Relaxed structures: Fm-3m TiN(100) on Pnnm CuSe2(101)

9 cells of TiN(100) on 2 of CuSe2(101), with [01-1] along [1-1-1]; the film is strained by −1.6% and −2.4% in the plane and +0.9% along its normal. The learned potential PET-MAD placed the film on the substrate, for up to three pairs of terminations. DFT then relaxed up to 6 Å on each side of the interface, with the rest of the substrate held and the rest of the film rigid, and the same atoms of each slab alone.

The interface (16 Cu, 54 N, 32 Se and 54 Ti atoms), relaxed in r2SCAN+rVV10:
156
Lattice="6.1953 6.2471 0 -6.1953 6.2471 0 0 0 38.4" pbc="T T F"
Se 0.744 2.771 7.354
Se -3.842 5.895 7.359
Se 2.354 5.896 7.359
Se 0.744 9.018 7.354
Cu 0.123 0.475 8.127
Cu -3.223 3.602 8.132
Cu 2.972 3.603 8.132
Cu 0.123 6.722 8.127
Se -0.745 4.31 8.359
Se -2.352 7.436 8.362
Se 3.843 7.436 8.362
Se -0.745 10.557 8.359
Se 2.347 3.689 10.496
Se -5.447 6.812 10.494
Se 0.748 6.812 10.494
Se 2.347 9.936 10.496
Cu -0.048 4.447 10.892
Cu -3.052 7.575 10.899
Cu 3.143 7.575 10.899
Cu -0.048 10.694 10.892
Se -0.728 2.075 11.514
Se -2.369 5.199 11.514
Se 3.826 5.199 11.514
Se -0.728 8.322 11.514
Se 0.76 10.768 13.427
Se -3.861 7.72 13.563
Se 2.38 7.639 13.715
Se 0.829 4.541 13.824
Cu -0.026 2.145 13.904
Cu 3.184 5.317 13.917
Cu 0.027 8.452 13.86
Cu -3.111 5.307 14.056
Se -0.753 6.221 14.423
Se 5.517 6.048 14.543
Se -2.33 9.287 14.488
Se -2.26 2.945 14.633
Se -3.783 5.29 16.567
Cu -0.417 6.592 16.701
Cu -2.792 9.52 16.808
Cu 0.132 11.784 16.771
Cu -2.718 3.026 17.063
Se -2.642 7.174 17.618
Se 1.092 2.913 17.67
Se -0.745 4.492 17.738
Se 3.125 5.505 17.714
Se 4.953 7.205 17.737
Se 1.349 7.871 17.651
Se -0.463 9.658 17.735
Ti -0.86 0.946 20.32
Ti 1.223 3.002 20.307
N -2.921 5.102 20.335
Ti -0.837 5.085 20.288
Ti 3.26 5.127 20.314
N -4.98 7.179 20.349
Ti -2.896 7.173 20.307
N -0.835 7.196 20.341
Ti 1.211 7.228 20.281
N -2.912 9.282 20.335
Ti -0.845 9.31 20.313
Ti -2.917 3.035 20.439
N -0.852 3.012 20.414
Ti -4.986 5.119 20.438
N 1.209 5.117 20.366
N 3.269 7.21 20.413
N 1.225 9.299 20.413
N -0.859 11.379 20.399
N -0.851 0.948 22.448
N -2.919 3.039 22.437
N 1.224 3.036 22.428
N -4.976 5.114 22.429
N -0.849 5.11 22.427
N 3.269 5.107 22.436
N -2.916 7.197 22.419
N 1.215 7.193 22.423
N -0.856 9.283 22.43
Ti -0.827 3.023 22.499
Ti -2.888 5.14 22.491
Ti 1.204 5.118 22.478
Ti -4.983 7.217 22.496
Ti -0.847 7.196 22.483
Ti 3.279 7.179 22.501
Ti -2.913 9.271 22.47
Ti 1.19 9.252 22.502
Ti -0.875 11.37 22.503
Ti -0.854 0.948 24.593
Ti -2.913 3.029 24.574
N -0.85 3.033 24.625
Ti 1.211 3.024 24.579
Ti -4.985 5.116 24.571
N -2.917 5.113 24.62
Ti -0.851 5.115 24.584
N 1.216 5.112 24.62
Ti 3.281 5.12 24.583
N -4.978 7.195 24.621
Ti -2.91 7.193 24.574
N -0.851 7.196 24.615
Ti 1.209 7.201 24.587
N 3.275 7.196 24.628
N -2.918 9.28 24.617
Ti -0.849 9.277 24.582
N 1.215 9.281 24.626
N -0.853 11.359 24.626
N -0.85 0.949 26.705
N -2.915 3.031 26.705
Ti -0.851 3.032 26.739
N 1.215 3.031 26.705
N -4.98 5.113 26.705
Ti -2.916 5.114 26.739
N -0.85 5.113 26.705
Ti 1.214 5.114 26.739
N 3.28 5.113 26.705
Ti -4.981 7.197 26.739
N -2.915 7.196 26.705
Ti -0.851 7.197 26.739
N 1.215 7.196 26.705
Ti 3.279 7.197 26.739
Ti -2.916 9.279 26.739
N -0.85 9.278 26.705
Ti 1.214 9.279 26.739
Ti -0.851 11.361 26.739
Ti -0.854 0.947 28.828
Ti -2.919 3.029 28.828
Ti 1.211 3.029 28.828
Ti -4.984 5.111 28.828
Ti -0.854 5.112 28.828
Ti 3.276 5.112 28.828
Ti -2.919 7.194 28.828
Ti 1.211 7.194 28.828
Ti -0.854 9.276 28.828
N -0.852 3.029 28.85
N -2.917 5.111 28.85
N 1.213 5.111 28.85
N -4.982 7.194 28.85
N -0.852 7.194 28.85
N 3.278 7.194 28.85
N -2.917 9.276 28.85
N 1.213 9.276 28.85
N -0.852 11.358 28.85
Ti -0.852 3.029 30.851
Ti -2.917 5.111 30.851
Ti 1.213 5.111 30.851
Ti -4.982 7.194 30.851
Ti -0.852 7.194 30.851
Ti 3.278 7.194 30.851
Ti -2.917 9.276 30.851
Ti 1.213 9.276 30.851
Ti -0.852 11.358 30.851
N -0.851 0.949 31.058
N -2.916 3.031 31.058
N 1.214 3.031 31.058
N -4.981 5.114 31.058
N -0.851 5.114 31.058
N 3.279 5.114 31.058
N -2.916 7.196 31.058
N 1.214 7.196 31.058
N -0.851 9.278 31.058

The strained slab of Fm-3m TiN(100) alone (54 N and 54 Ti atoms), relaxed in r2SCAN+rVV10:
108
Lattice="6.1953 6.2471 0 -6.1953 6.2471 0 0 0 24" pbc="T T F"
N -0.855 3.027 6.629
N -2.92 5.109 6.629
N 1.21 5.109 6.629
N -4.985 7.192 6.629
N -0.855 7.192 6.629
N 3.276 7.192 6.629
N -2.92 9.274 6.629
N 1.21 9.274 6.629
N -0.855 11.356 6.629
Ti -0.855 0.945 6.821
Ti -2.92 3.027 6.82
Ti 1.21 3.027 6.82
Ti -4.985 5.109 6.82
Ti -0.855 5.109 6.82
Ti 3.276 5.11 6.82
Ti -2.92 7.192 6.821
Ti 1.21 7.192 6.82
Ti -0.855 9.274 6.82
N -0.855 0.945 8.802
N -2.92 3.027 8.802
N 1.211 3.027 8.802
N -4.985 5.11 8.802
N -0.855 5.109 8.802
N 3.276 5.109 8.802
N -2.92 7.192 8.802
N 1.211 7.192 8.802
N -0.855 9.274 8.802
Ti -0.855 3.027 8.87
Ti -2.92 5.11 8.87
Ti 1.211 5.11 8.87
Ti -4.985 7.192 8.87
Ti -0.855 7.192 8.87
Ti 3.276 7.192 8.87
Ti -2.92 9.274 8.87
Ti 1.211 9.274 8.87
Ti -0.855 11.357 8.87
Ti -0.855 0.945 10.913
Ti -2.92 3.027 10.913
Ti 1.211 3.027 10.913
Ti -4.985 5.11 10.913
Ti -0.855 5.11 10.913
Ti 3.276 5.11 10.913
Ti -2.92 7.192 10.913
Ti 1.211 7.192 10.913
Ti -0.855 9.274 10.913
N -0.855 3.027 10.976
N -2.92 5.11 10.976
N 1.211 5.11 10.976
N -4.985 7.192 10.976
N -0.855 7.192 10.976
N 3.276 7.192 10.976
N -2.92 9.274 10.976
N 1.211 9.274 10.976
N -0.854 11.357 10.976
N -0.854 0.944 13.051
N -2.919 3.027 13.051
Ti -0.855 3.028 13.084
N 1.211 3.027 13.051
N -4.984 5.109 13.051
Ti -2.92 5.11 13.084
N -0.854 5.109 13.051
Ti 1.21 5.11 13.084
N 3.276 5.109 13.051
Ti -4.985 7.192 13.084
N -2.919 7.191 13.051
Ti -0.855 7.192 13.084
N 1.211 7.191 13.051
Ti 3.275 7.192 13.084
Ti -2.92 9.275 13.084
N -0.854 9.274 13.051
Ti 1.21 9.275 13.084
Ti -0.855 11.357 13.084
Ti -0.857 0.942 15.173
Ti -2.922 3.025 15.173
N -0.856 3.025 15.196
Ti 1.208 3.025 15.173
Ti -4.987 5.107 15.173
N -2.921 5.107 15.196
Ti -0.857 5.107 15.173
N 1.209 5.107 15.196
Ti 3.273 5.107 15.173
N -4.986 7.189 15.196
Ti -2.922 7.19 15.173
N -0.856 7.189 15.196
Ti 1.208 7.19 15.173
N 3.274 7.189 15.196
N -2.921 9.272 15.196
Ti -0.857 9.272 15.173
N 1.209 9.272 15.196
N -0.856 11.354 15.196
Ti -0.855 3.025 17.197
Ti -2.92 5.107 17.197
Ti 1.21 5.107 17.197
Ti -4.986 7.189 17.197
Ti -0.855 7.189 17.197
Ti 3.275 7.189 17.197
Ti -2.92 9.272 17.197
Ti 1.21 9.272 17.197
Ti -0.855 11.354 17.197
N -0.855 0.945 17.403
N -2.92 3.027 17.403
N 1.21 3.027 17.403
N -4.985 5.109 17.403
N -0.855 5.109 17.403
N 3.275 5.109 17.403
N -2.92 7.192 17.403
N 1.21 7.192 17.403
N -0.855 9.274 17.403
